Relaxed structures from a DFT study of these cases:
- a 2-atom Pt cluster on Co(0001)
- a single Pt adatom on Co(0001)
- a 3-atom Pt cluster on Co(0001)
- a 4-atom Pt cluster on Co(0001)
- a 5-atom Pt cluster on Co(0001)
- a 6-atom Pt cluster on Co(0001)

They can include metastable forms and reference structures, such as a clean host or a free molecule. Learned potentials proposed many of the starting structures, and made any amorphous part.

A slab (Co64Pt4, net moment 119.5 μB), relaxed in r2SCAN+rVV10 with the first 32 atoms held:
68
Lattice="9.8556 0 0 4.9278 8.5352 0 0 0 24.5" pbc="T T F"
Co 0 0 2
Co 2.464 0 2
Co 4.928 0 2
Co 7.392 0 2
Co 1.232 2.134 2
Co 3.695 2.134 2
Co 6.16 2.134 2
Co 8.623 2.134 2
Co 2.464 4.268 2
Co 4.928 4.268 2
Co 7.392 4.268 2
Co 9.855 4.268 2
Co 3.695 6.402 2
Co 6.16 6.402 2
Co 8.623 6.402 2
Co 11.087 6.402 2
Co 2.464 1.422 4.003
Co 4.928 1.422 4.003
Co 7.392 1.422 4.003
Co 9.855 1.422 4.003
Co 3.695 3.556 4.003
Co 6.16 3.556 4.003
Co 8.623 3.556 4.003
Co 11.087 3.556 4.003
Co 4.928 5.691 4.003
Co 7.392 5.691 4.003
Co 9.855 5.691 4.003
Co 12.32 5.691 4.003
Co 6.16 7.824 4.003
Co 8.623 7.824 4.003
Co 11.087 7.824 4.003
Co 13.552 7.824 4.003
Co 2.473 4.265 6.05
Co 9.85 4.26 6.047
Co 8.622 6.396 6.032
Co 11.091 6.402 6.044
Co 2.461 0 6.068
Co 4.933 0.018 6.058
Co 9.842 0.007 6.098
Co 3.699 2.128 6.076
Co 6.142 2.149 6.094
Co 8.613 2.132 6.078
Co 11.08 2.128 6.056
Co 4.937 4.265 6.082
Co 7.374 4.252 6.091
Co 3.705 6.411 6.061
Co 6.163 6.403 6.069
Co 12.326 8.53 6.05
Co 7.293 1.375 7.989
Co 2.458 1.486 8.011
Co 3.704 3.558 7.991
Co 8.647 3.609 8.027
Co 11.103 3.58 7.962
Co 4.878 5.656 8.01
Co 7.456 5.67 8.003
Co 9.875 5.686 7.953
Co 12.32 5.695 7.965
Co 6.159 7.827 8.022
Co 8.692 7.779 7.978
Co 11.085 7.807 7.967
Co 4.89 1.411 8.07
Co 9.879 1.477 8.052
Co 13.518 7.811 8.089
Co 6.179 3.576 8.155
Pt 2.69 0.047 9.938
Pt 8.344 2.157 9.949
Pt 6.147 6.216 9.976
Pt 9.86 0.062 10.095

A slab (Co64Pt4, net moment 119.9 μB), relaxed in r2SCAN+rVV10 with the first 32 atoms held:
68
Lattice="9.8556 0 0 4.9278 8.5352 0 0 0 24.5" pbc="T T F"
Co 0 0 2
Co 2.464 0 2
Co 4.928 0 2
Co 7.392 0 2
Co 1.232 2.134 2
Co 3.695 2.134 2
Co 6.16 2.134 2
Co 8.623 2.134 2
Co 2.464 4.268 2
Co 4.928 4.268 2
Co 7.392 4.268 2
Co 9.855 4.268 2
Co 3.695 6.402 2
Co 6.16 6.402 2
Co 8.623 6.402 2
Co 11.087 6.402 2
Co 2.464 1.422 4.003
Co 4.928 1.422 4.003
Co 7.392 1.422 4.003
Co 9.855 1.422 4.003
Co 3.695 3.556 4.003
Co 6.16 3.556 4.003
Co 8.623 3.556 4.003
Co 11.087 3.556 4.003
Co 4.928 5.691 4.003
Co 7.392 5.691 4.003
Co 9.855 5.691 4.003
Co 12.32 5.691 4.003
Co 6.16 7.824 4.003
Co 8.623 7.824 4.003
Co 11.087 7.824 4.003
Co 13.552 7.824 4.003
Co 3.704 2.129 6.003
Co 8.615 2.128 6.003
Co 11.087 6.412 6.003
Co 6.159 2.148 6.051
Co 11.087 2.168 6.107
Co 4.924 4.295 6.065
Co 7.394 4.293 6.063
Co 9.885 4.251 6.106
Co 12.29 4.251 6.105
Co 3.717 6.386 6.062
Co 8.601 6.384 6.064
Co 4.953 8.525 6.065
Co 7.368 8.525 6.062
Co 9.843 8.527 6.051
Co 12.332 8.528 6.051
Co 6.16 6.402 6.169
Co 2.556 1.397 7.95
Co 3.762 3.486 7.95
Co 8.555 3.489 7.948
Co 9.882 5.783 7.95
Co 12.296 5.783 7.949
Co 4.956 1.405 7.967
Co 7.363 1.406 7.966
Co 9.762 1.4 7.95
Co 6.16 3.588 7.985
Co 8.595 7.808 7.984
Co 13.579 7.807 7.985
Co 11.088 7.858 7.967
Co 4.949 5.7 8.228
Co 7.373 5.702 8.229
Co 6.159 7.804 8.229
Co 11.087 3.558 8.335
Pt 1.231 1.2 9.901
Pt 3.275 4.734 9.9
Pt 9.047 4.733 9.9
Pt 11.089 3.557 10.872

A slab (Co64Pt5, net moment 114.1 μB), relaxed in RPBE with the first 32 atoms held:
69
Lattice="10.0624 0 0 5.0312 8.7143 0 0 0 25.014" pbc="T T F"
Co 0 0 2.042
Co 2.516 0 2.042
Co 5.031 0 2.042
Co 7.547 0 2.042
Co 1.258 2.179 2.042
Co 3.773 2.179 2.042
Co 6.289 2.179 2.042
Co 8.804 2.179 2.042
Co 2.516 4.357 2.042
Co 5.031 4.357 2.042
Co 7.547 4.357 2.042
Co 10.062 4.357 2.042
Co 3.773 6.536 2.042
Co 6.289 6.536 2.042
Co 8.804 6.536 2.042
Co 11.32 6.536 2.042
Co 2.516 1.452 4.087
Co 5.031 1.452 4.087
Co 7.547 1.452 4.087
Co 10.062 1.452 4.087
Co 3.773 3.631 4.087
Co 6.289 3.631 4.087
Co 8.804 3.631 4.087
Co 11.32 3.631 4.087
Co 5.031 5.81 4.087
Co 7.547 5.81 4.087
Co 10.062 5.81 4.087
Co 12.578 5.81 4.087
Co 6.289 7.988 4.087
Co 8.804 7.988 4.087
Co 11.32 7.988 4.087
Co 13.836 7.988 4.087
Co 0.008 0.005 6.136
Co 7.546 0.005 6.145
Co 3.778 6.533 6.145
Co 11.312 6.531 6.149
Co 2.52 0.006 6.178
Co 5.024 0.005 6.17
Co 1.265 2.179 6.178
Co 3.771 2.177 6.197
Co 6.292 2.181 6.165
Co 8.806 2.187 6.166
Co 2.517 4.349 6.171
Co 5.034 4.359 6.165
Co 7.55 4.359 6.184
Co 10.058 4.361 6.176
Co 6.296 6.533 6.166
Co 8.806 6.53 6.176
Co 7.556 1.444 8.136
Co 10.012 1.42 8.144
Co 6.298 3.636 8.139
Co 5.028 5.822 8.137
Co 12.583 5.861 8.127
Co 6.234 7.96 8.144
Co 11.367 7.967 8.126
Co 13.836 7.988 8.099
Co 2.499 1.443 8.221
Co 5.098 1.489 8.185
Co 8.802 3.626 8.161
Co 3.839 3.669 8.184
Co 11.251 3.66 8.171
Co 7.541 5.811 8.161
Co 10.083 5.822 8.172
Co 8.795 7.914 8.17
Pt 11.111 2.157 10.234
Pt 12.516 4.491 10.174
Pt 7.424 8.543 10.233
Pt 10.148 8.591 10.174
Pt 3.884 2.241 10.279

A slab (Co64Pt5, net moment 113.7 μB), relaxed in RPBE with the first 32 atoms held:
69
Lattice="10.0624 0 0 5.0312 8.7143 0 0 0 25.014" pbc="T T F"
Co 0 0 2.042
Co 2.516 0 2.042
Co 5.031 0 2.042
Co 7.547 0 2.042
Co 1.258 2.179 2.042
Co 3.773 2.179 2.042
Co 6.289 2.179 2.042
Co 8.804 2.179 2.042
Co 2.516 4.357 2.042
Co 5.031 4.357 2.042
Co 7.547 4.357 2.042
Co 10.062 4.357 2.042
Co 3.773 6.536 2.042
Co 6.289 6.536 2.042
Co 8.804 6.536 2.042
Co 11.32 6.536 2.042
Co 2.516 1.452 4.087
Co 5.031 1.452 4.087
Co 7.547 1.452 4.087
Co 10.062 1.452 4.087
Co 3.773 3.631 4.087
Co 6.289 3.631 4.087
Co 8.804 3.631 4.087
Co 11.32 3.631 4.087
Co 5.031 5.81 4.087
Co 7.547 5.81 4.087
Co 10.062 5.81 4.087
Co 12.578 5.81 4.087
Co 6.289 7.988 4.087
Co 8.804 7.988 4.087
Co 11.32 7.988 4.087
Co 13.836 7.988 4.087
Co 6.281 2.178 6.145
Co 8.802 2.192 6.145
Co 10.067 4.343 6.149
Co 5.035 8.705 6.138
Co 12.568 8.711 6.145
Co 2.506 0.014 6.162
Co 1.257 2.178 6.174
Co 3.771 2.178 6.167
Co 2.53 4.362 6.193
Co 5.044 4.369 6.169
Co 7.562 4.372 6.199
Co 3.766 6.523 6.162
Co 6.307 6.536 6.186
Co 8.788 6.539 6.158
Co 11.338 6.531 6.159
Co 10.06 8.707 6.178
Co 5.039 1.427 8.137
Co 7.538 1.439 8.095
Co 9.988 1.395 8.111
Co 6.359 3.574 8.144
Co 10.055 5.835 8.069
Co 13.819 7.991 8.097
Co 2.535 1.448 8.19
Co 3.85 3.583 8.164
Co 8.796 3.614 8.21
Co 11.336 3.647 8.169
Co 7.553 5.811 8.25
Co 12.592 5.838 8.231
Co 5.046 5.909 8.153
Co 6.278 8.019 8.151
Co 8.747 8.028 8.161
Co 11.334 7.982 8.203
Pt 5.267 4.53 10.13
Pt 11.069 2.068 10.164
Pt 10.109 4.586 10.245
Pt 9.916 7.2 10.155
Pt 2.691 4.244 10.265

A slab (Co64Pt5, net moment 113.3 μB), relaxed in RPBE with the first 32 atoms held:
69
Lattice="10.0624 0 0 5.0312 8.7143 0 0 0 25.014" pbc="T T F"
Co 0 0 2.042
Co 2.516 0 2.042
Co 5.031 0 2.042
Co 7.547 0 2.042
Co 1.258 2.179 2.042
Co 3.773 2.179 2.042
Co 6.289 2.179 2.042
Co 8.804 2.179 2.042
Co 2.516 4.357 2.042
Co 5.031 4.357 2.042
Co 7.547 4.357 2.042
Co 10.062 4.357 2.042
Co 3.773 6.536 2.042
Co 6.289 6.536 2.042
Co 8.804 6.536 2.042
Co 11.32 6.536 2.042
Co 2.516 1.452 4.087
Co 5.031 1.452 4.087
Co 7.547 1.452 4.087
Co 10.062 1.452 4.087
Co 3.773 3.631 4.087
Co 6.289 3.631 4.087
Co 8.804 3.631 4.087
Co 11.32 3.631 4.087
Co 5.031 5.81 4.087
Co 7.547 5.81 4.087
Co 10.062 5.81 4.087
Co 12.578 5.81 4.087
Co 6.289 7.988 4.087
Co 8.804 7.988 4.087
Co 11.32 7.988 4.087
Co 13.836 7.988 4.087
Co 5.037 8.712 6.136
Co 2.516 0.004 6.174
Co 5.029 0.004 6.159
Co 7.534 0.007 6.153
Co 1.279 2.189 6.169
Co 3.779 2.184 6.164
Co 6.285 2.182 6.169
Co 8.793 2.188 6.153
Co 10.073 4.347 6.178
Co 5.03 4.351 6.164
Co 7.542 4.358 6.159
Co 12.573 4.361 6.207
Co 3.775 6.513 6.169
Co 6.287 6.535 6.174
Co 8.81 6.533 6.164
Co 11.335 6.532 6.178
Co 5.034 1.444 8.141
Co 10.095 1.457 8.068
Co 3.779 3.628 8.142
Co 6.298 3.634 8.142
Co 7.553 5.811 8.138
Co 10.071 5.805 8.129
Co 8.807 7.983 8.138
Co 13.848 7.958 8.068
Co 2.574 1.451 8.203
Co 7.512 1.474 8.17
Co 11.317 3.623 8.207
Co 8.793 3.695 8.176
Co 5.062 5.76 8.202
Co 12.584 5.817 8.208
Co 6.312 7.975 8.19
Co 11.26 7.967 8.175
Pt 1.193 0.877 10.196
Pt 8.922 2.224 10.162
Pt 4.867 7.242 10.196
Pt 12.597 8.591 10.162
Pt 9.392 0.387 12.094

A slab (Co64Pt5, net moment 120.1 μB), relaxed in r2SCAN+rVV10 with the first 32 atoms held:
69
Lattice="9.8556 0 0 4.9278 8.5352 0 0 0 24.5" pbc="T T F"
Co 0 0 2
Co 2.464 0 2
Co 4.928 0 2
Co 7.392 0 2
Co 1.232 2.134 2
Co 3.695 2.134 2
Co 6.16 2.134 2
Co 8.623 2.134 2
Co 2.464 4.268 2
Co 4.928 4.268 2
Co 7.392 4.268 2
Co 9.855 4.268 2
Co 3.695 6.402 2
Co 6.16 6.402 2
Co 8.623 6.402 2
Co 11.087 6.402 2
Co 2.464 1.422 4.003
Co 4.928 1.422 4.003
Co 7.392 1.422 4.003
Co 9.855 1.422 4.003
Co 3.695 3.556 4.003
Co 6.16 3.556 4.003
Co 8.623 3.556 4.003
Co 11.087 3.556 4.003
Co 4.928 5.691 4.003
Co 7.392 5.691 4.003
Co 9.855 5.691 4.003
Co 12.32 5.691 4.003
Co 6.16 7.824 4.003
Co 8.623 7.824 4.003
Co 11.087 7.824 4.003
Co 13.552 7.824 4.003
Co 0.006 0.004 6.038
Co 7.392 0.006 6.046
Co 3.701 6.399 6.046
Co 11.077 6.395 6.047
Co 2.466 0.005 6.075
Co 4.917 0.006 6.069
Co 1.238 2.134 6.075
Co 3.694 2.133 6.095
Co 6.164 2.136 6.067
Co 8.623 2.142 6.069
Co 2.464 4.255 6.069
Co 4.932 4.271 6.067
Co 7.392 4.268 6.085
Co 9.847 4.272 6.075
Co 6.167 6.397 6.069
Co 8.623 6.392 6.075
Co 7.399 1.411 8.004
Co 9.808 1.391 8.009
Co 4.993 1.456 8.044
Co 3.757 3.596 8.044
Co 6.166 3.56 8.004
Co 8.62 3.553 8.029
Co 11.017 3.587 8.021
Co 4.921 5.702 8.005
Co 7.387 5.69 8.029
Co 9.876 5.702 8.036
Co 12.324 5.74 7.982
Co 8.615 7.748 8.02
Co 6.108 7.799 8.009
Co 11.133 7.803 7.981
Co 13.552 7.824 7.965
Co 2.457 1.419 8.062
Pt 10.882 2.117 10.05
Pt 12.244 4.417 9.997
Pt 7.275 8.365 10.049
Pt 9.948 8.394 9.997
Pt 3.82 2.205 10.106

A slab (Co64Pt5, net moment 120.1 μB), relaxed in r2SCAN+rVV10 with the first 32 atoms held:
69
Lattice="9.8556 0 0 4.9278 8.5352 0 0 0 24.5" pbc="T T F"
Co 0 0 2
Co 2.464 0 2
Co 4.928 0 2
Co 7.392 0 2
Co 1.232 2.134 2
Co 3.695 2.134 2
Co 6.16 2.134 2
Co 8.623 2.134 2
Co 2.464 4.268 2
Co 4.928 4.268 2
Co 7.392 4.268 2
Co 9.855 4.268 2
Co 3.695 6.402 2
Co 6.16 6.402 2
Co 8.623 6.402 2
Co 11.087 6.402 2
Co 2.464 1.422 4.003
Co 4.928 1.422 4.003
Co 7.392 1.422 4.003
Co 9.855 1.422 4.003
Co 3.695 3.556 4.003
Co 6.16 3.556 4.003
Co 8.623 3.556 4.003
Co 11.087 3.556 4.003
Co 4.928 5.691 4.003
Co 7.392 5.691 4.003
Co 9.855 5.691 4.003
Co 12.32 5.691 4.003
Co 6.16 7.824 4.003
Co 8.623 7.824 4.003
Co 11.087 7.824 4.003
Co 13.552 7.824 4.003
Co 7.383 0.003 6.036
Co 8.617 2.14 6.036
Co 4.939 8.529 6.038
Co 2.462 0.004 6.088
Co 4.92 0.004 6.055
Co 1.26 2.147 6.067
Co 3.703 2.14 6.07
Co 6.148 2.141 6.064
Co 4.926 4.259 6.07
Co 7.385 4.273 6.055
Co 9.871 4.255 6.069
Co 12.313 4.272 6.117
Co 3.699 6.371 6.067
Co 6.156 6.402 6.088
Co 8.632 6.397 6.061
Co 11.106 6.395 6.069
Co 9.889 1.427 7.917
Co 13.565 7.793 7.917
Co 4.943 1.405 8.011
Co 7.363 1.439 7.997
Co 3.707 3.55 8.015
Co 6.183 3.553 8.011
Co 8.612 3.616 8.015
Co 7.402 5.694 8
Co 9.87 5.682 7.981
Co 8.626 7.814 8
Co 11.03 7.805 8.015
Co 2.539 1.426 8.085
Co 11.088 3.546 8.086
Co 4.962 5.624 8.085
Co 12.329 5.695 8.087
Co 6.208 7.796 8.12
Pt 1.131 0.908 10.014
Pt 8.691 2.205 9.975
Pt 4.706 7.102 10.014
Pt 12.292 8.441 9.975
Pt 9.178 0.391 11.881

A slab (Co64Pt6, net moment 114.4 μB), relaxed in RPBE with the first 32 atoms held:
70
Lattice="10.0624 0 0 5.0312 8.7143 0 0 0 25.014" pbc="T T F"
Co 0 0 2.042
Co 2.516 0 2.042
Co 5.031 0 2.042
Co 7.547 0 2.042
Co 1.258 2.179 2.042
Co 3.773 2.179 2.042
Co 6.289 2.179 2.042
Co 8.804 2.179 2.042
Co 2.516 4.357 2.042
Co 5.031 4.357 2.042
Co 7.547 4.357 2.042
Co 10.062 4.357 2.042
Co 3.773 6.536 2.042
Co 6.289 6.536 2.042
Co 8.804 6.536 2.042
Co 11.32 6.536 2.042
Co 2.516 1.452 4.087
Co 5.031 1.452 4.087
Co 7.547 1.452 4.087
Co 10.062 1.452 4.087
Co 3.773 3.631 4.087
Co 6.289 3.631 4.087
Co 8.804 3.631 4.087
Co 11.32 3.631 4.087
Co 5.031 5.81 4.087
Co 7.547 5.81 4.087
Co 10.062 5.81 4.087
Co 12.578 5.81 4.087
Co 6.289 7.988 4.087
Co 8.804 7.988 4.087
Co 11.32 7.988 4.087
Co 13.836 7.988 4.087
Co 3.784 2.174 6.138
Co 11.312 2.174 6.137
Co 12.579 4.368 6.138
Co 5.035 0.003 6.168
Co 7.548 0.001 6.173
Co 10.06 0.003 6.168
Co 6.29 2.175 6.169
Co 8.806 2.175 6.168
Co 5.042 4.363 6.16
Co 7.548 4.366 6.194
Co 10.054 4.363 6.161
Co 6.297 6.532 6.194
Co 8.799 6.532 6.194
Co 11.325 6.538 6.168
Co 13.833 6.538 6.169
Co 7.548 8.704 6.161
Co 7.547 1.445 8.14
Co 2.516 1.501 8.107
Co 3.731 3.606 8.108
Co 11.363 3.607 8.108
Co 11.328 7.993 8.141
Co 13.829 7.993 8.14
Co 5.016 1.462 8.155
Co 10.079 1.462 8.154
Co 6.289 3.564 8.173
Co 8.806 3.563 8.174
Co 4.972 5.843 8.174
Co 10.123 5.844 8.174
Co 12.578 5.792 8.155
Co 6.231 8.023 8.175
Co 8.864 8.024 8.174
Co 7.548 5.81 8.261
Pt 2.517 0.163 10.191
Pt 4.892 4.275 10.191
Pt 10.204 4.278 10.191
Pt 7.548 4.172 10.295
Pt 6.13 6.628 10.295
Pt 8.965 6.629 10.295

A slab (Co64Pt6, net moment 114.2 μB), relaxed in RPBE with the first 32 atoms held:
70
Lattice="10.0624 0 0 5.0312 8.7143 0 0 0 25.014" pbc="T T F"
Co 0 0 2.042
Co 2.516 0 2.042
Co 5.031 0 2.042
Co 7.547 0 2.042
Co 1.258 2.179 2.042
Co 3.773 2.179 2.042
Co 6.289 2.179 2.042
Co 8.804 2.179 2.042
Co 2.516 4.357 2.042
Co 5.031 4.357 2.042
Co 7.547 4.357 2.042
Co 10.062 4.357 2.042
Co 3.773 6.536 2.042
Co 6.289 6.536 2.042
Co 8.804 6.536 2.042
Co 11.32 6.536 2.042
Co 2.516 1.452 4.087
Co 5.031 1.452 4.087
Co 7.547 1.452 4.087
Co 10.062 1.452 4.087
Co 3.773 3.631 4.087
Co 6.289 3.631 4.087
Co 8.804 3.631 4.087
Co 11.32 3.631 4.087
Co 5.031 5.81 4.087
Co 7.547 5.81 4.087
Co 10.062 5.81 4.087
Co 12.578 5.81 4.087
Co 6.289 7.988 4.087
Co 8.804 7.988 4.087
Co 11.32 7.988 4.087
Co 13.836 7.988 4.087
Co 6.289 2.18 6.127
Co 2.517 4.333 6.145
Co 10.061 4.332 6.145
Co 3.794 6.534 6.146
Co 8.784 6.533 6.149
Co 11.32 6.567 6.109
Co 5.033 0.006 6.189
Co 7.545 0.006 6.188
Co 1.258 2.146 6.157
Co 3.759 2.182 6.185
Co 8.82 2.183 6.184
Co 5.02 4.36 6.18
Co 7.559 4.361 6.182
Co 6.29 6.535 6.175
Co 5.034 8.713 6.176
Co 7.545 8.713 6.177
Co 10.108 5.786 8.036
Co 12.534 5.788 8.036
Co 5.033 1.558 8.144
Co 7.545 1.558 8.142
Co 11.319 3.518 8.143
Co 6.288 3.654 8.125
Co 2.539 1.43 8.192
Co 10.038 1.43 8.192
Co 3.765 3.66 8.23
Co 8.812 3.659 8.23
Co 5.071 5.793 8.225
Co 7.505 5.792 8.231
Co 6.289 7.975 8.158
Co 8.758 7.988 8.166
Co 11.32 7.99 8.215
Co 13.881 7.989 8.163
Pt 11.326 4.983 10.102
Pt 4.907 0.202 10.179
Pt 7.672 0.202 10.177
Pt 8.998 6.375 10.163
Pt 13.65 6.378 10.161
Pt 11.322 7.155 11.645

A slab (Co64Pt6, net moment 114.3 μB), relaxed in RPBE with the first 32 atoms held:
70
Lattice="10.0624 0 0 5.0312 8.7143 0 0 0 25.014" pbc="T T F"
Co 0 0 2.042
Co 2.516 0 2.042
Co 5.031 0 2.042
Co 7.547 0 2.042
Co 1.258 2.179 2.042
Co 3.773 2.179 2.042
Co 6.289 2.179 2.042
Co 8.804 2.179 2.042
Co 2.516 4.357 2.042
Co 5.031 4.357 2.042
Co 7.547 4.357 2.042
Co 10.062 4.357 2.042
Co 3.773 6.536 2.042
Co 6.289 6.536 2.042
Co 8.804 6.536 2.042
Co 11.32 6.536 2.042
Co 2.516 1.452 4.087
Co 5.031 1.452 4.087
Co 7.547 1.452 4.087
Co 10.062 1.452 4.087
Co 3.773 3.631 4.087
Co 6.289 3.631 4.087
Co 8.804 3.631 4.087
Co 11.32 3.631 4.087
Co 5.031 5.81 4.087
Co 7.547 5.81 4.087
Co 10.062 5.81 4.087
Co 12.578 5.81 4.087
Co 6.289 7.988 4.087
Co 8.804 7.988 4.087
Co 11.32 7.988 4.087
Co 13.836 7.988 4.087
Co 10.036 4.342 6.102
Co 2.525 4.372 6.14
Co 11.337 6.537 6.141
Co 0.017 0.011 6.163
Co 2.528 0.008 6.168
Co 5.03 0.003 6.169
Co 1.264 2.158 6.168
Co 3.776 2.176 6.168
Co 6.298 2.184 6.192
Co 8.814 2.163 6.179
Co 5.033 4.363 6.177
Co 7.537 4.374 6.181
Co 3.78 6.54 6.183
Co 6.307 6.544 6.164
Co 8.789 6.553 6.17
Co 12.583 8.713 6.176
Co 11.315 3.637 8.039
Co 10.063 5.805 8.038
Co 6.311 8 8.132
Co 2.533 1.427 8.229
Co 7.537 1.424 8.191
Co 5.027 1.45 8.157
Co 10.079 1.469 8.218
Co 3.768 3.593 8.163
Co 6.261 3.636 8.193
Co 8.696 3.568 8.154
Co 7.568 5.814 8.225
Co 12.61 5.827 8.219
Co 5.103 5.854 8.156
Co 8.791 8.016 8.231
Co 11.285 8.002 8.163
Co 13.912 8.03 8.156
Pt 9.999 4.325 10.078
Pt 2.269 2.992 10.196
Pt 3.99 5.066 10.206
Pt 10.013 7.009 10.197
Pt 12.672 7.461 10.205
Pt 11.852 5.393 11.686

A slab (Co64Pt6, net moment 120.3 μB), relaxed in r2SCAN+rVV10 with the first 32 atoms held:
70
Lattice="9.8556 0 0 4.9278 8.5352 0 0 0 24.5" pbc="T T F"
Co 0 0 2
Co 2.464 0 2
Co 4.928 0 2
Co 7.392 0 2
Co 1.232 2.134 2
Co 3.695 2.134 2
Co 6.16 2.134 2
Co 8.623 2.134 2
Co 2.464 4.268 2
Co 4.928 4.268 2
Co 7.392 4.268 2
Co 9.855 4.268 2
Co 3.695 6.402 2
Co 6.16 6.402 2
Co 8.623 6.402 2
Co 11.087 6.402 2
Co 2.464 1.422 4.003
Co 4.928 1.422 4.003
Co 7.392 1.422 4.003
Co 9.855 1.422 4.003
Co 3.695 3.556 4.003
Co 6.16 3.556 4.003
Co 8.623 3.556 4.003
Co 11.087 3.556 4.003
Co 4.928 5.691 4.003
Co 7.392 5.691 4.003
Co 9.855 5.691 4.003
Co 12.32 5.691 4.003
Co 6.16 7.824 4.003
Co 8.623 7.824 4.003
Co 11.087 7.824 4.003
Co 13.552 7.824 4.003
Co 3.707 2.128 6.034
Co 11.078 2.128 6.033
Co 12.32 4.28 6.034
Co 4.933 0.003 6.07
Co 7.392 0 6.072
Co 9.851 0.003 6.07
Co 6.16 2.128 6.07
Co 8.624 2.129 6.07
Co 4.941 4.276 6.059
Co 7.392 4.275 6.094
Co 9.843 4.276 6.059
Co 6.166 6.398 6.094
Co 8.618 6.398 6.094
Co 11.093 6.404 6.07
Co 13.547 6.404 6.071
Co 7.392 8.52 6.06
Co 4.91 1.434 8.018
Co 7.392 1.415 8.005
Co 9.874 1.433 8.018
Co 2.464 1.471 7.959
Co 3.654 3.532 7.96
Co 6.157 3.487 8.034
Co 8.627 3.487 8.035
Co 11.13 3.532 7.959
Co 4.866 5.723 8.035
Co 9.918 5.723 8.035
Co 12.32 5.669 8.018
Co 11.095 7.828 8.005
Co 13.545 7.828 8.005
Co 6.101 7.862 8.035
Co 8.683 7.862 8.035
Co 7.392 5.69 8.1
Pt 2.464 0.188 10.013
Pt 4.766 4.173 10.013
Pt 10.019 4.174 10.013
Pt 7.393 4.08 10.113
Pt 5.998 6.495 10.113
Pt 8.786 6.495 10.113

A slab (Co64Pt6, net moment 120.6 μB), relaxed in r2SCAN+rVV10 with the first 32 atoms held:
70
Lattice="9.8556 0 0 4.9278 8.5352 0 0 0 24.5" pbc="T T F"
Co 0 0 2
Co 2.464 0 2
Co 4.928 0 2
Co 7.392 0 2
Co 1.232 2.134 2
Co 3.695 2.134 2
Co 6.16 2.134 2
Co 8.623 2.134 2
Co 2.464 4.268 2
Co 4.928 4.268 2
Co 7.392 4.268 2
Co 9.855 4.268 2
Co 3.695 6.402 2
Co 6.16 6.402 2
Co 8.623 6.402 2
Co 11.087 6.402 2
Co 2.464 1.422 4.003
Co 4.928 1.422 4.003
Co 7.392 1.422 4.003
Co 9.855 1.422 4.003
Co 3.695 3.556 4.003
Co 6.16 3.556 4.003
Co 8.623 3.556 4.003
Co 11.087 3.556 4.003
Co 4.928 5.691 4.003
Co 7.392 5.691 4.003
Co 9.855 5.691 4.003
Co 12.32 5.691 4.003
Co 6.16 7.824 4.003
Co 8.623 7.824 4.003
Co 11.087 7.824 4.003
Co 13.552 7.824 4.003
Co 1.247 2.03 5.989
Co 6.199 2.137 5.962
Co 2.483 4.268 6.017
Co 9.848 4.27 6.013
Co 6.148 6.381 6.026
Co 11.073 6.448 6.037
Co 4.909 0.033 6.057
Co 7.398 0.011 6.063
Co 8.683 2.15 6.121
Co 3.631 2.164 6.09
Co 7.415 4.244 6.105
Co 3.708 6.405 6.057
Co 8.632 6.406 6.064
Co 4.925 8.522 6.08
Co 7.413 8.514 6.108
Co 4.91 4.224 6.151
Co 11.073 3.349 7.771
Co 4.969 1.668 7.865
Co 12.22 5.676 7.917
Co 7.396 1.532 7.978
Co 9.896 5.622 8.028
Co 4.96 5.675 8.044
Co 7.362 5.709 7.973
Co 6.162 7.812 7.984
Co 13.586 7.812 8.038
Co 11.034 7.932 8.027
Co 6.211 3.626 8.102
Co 8.575 7.78 8.08
Co 9.831 1.366 8.16
Co 2.524 1.392 8.265
Co 8.692 3.527 8.32
Co 3.649 3.634 8.439
Pt 4.62 0.568 9.907
Pt 11.399 4.245 9.913
Pt 7.486 0.179 10.015
Pt 8.529 5.267 10.046
Pt 13.368 6.152 9.986
Pt 10.666 6.752 10.206
